Relaxed surfaces of Ta3Ni7Sb2 (P-4m2)

Miller indices refer to the conventional cell with roughly a = 3.7 Å, c = 13.3 Å. A slab's termination, or an adsorbate's site, needn't be the most stable one. Unless it was free, the lattice is the bulk crystal's, which may come from another functional.

A (001) slab (7 Ni, 2 Sb and 3 Ta atoms), relaxed in r2SCAN:
12
Lattice="3.6268 0 0 0 3.6268 0 0 0 26.4575" pbc="T T F"
Sb 1.813 0 7.439
Ni 0 0 9.447
Ta 1.813 1.813 9.6
Ni 1.813 0 11.396
Ni 0 1.813 11.355
Ta 0 0 13.229
Ni 1.813 1.813 13.229
Ni 1.813 0 15.102
Ni 0 1.813 15.061
Ta 1.813 1.813 16.858
Ni 0 0 17.011
Sb 0 1.813 19.019
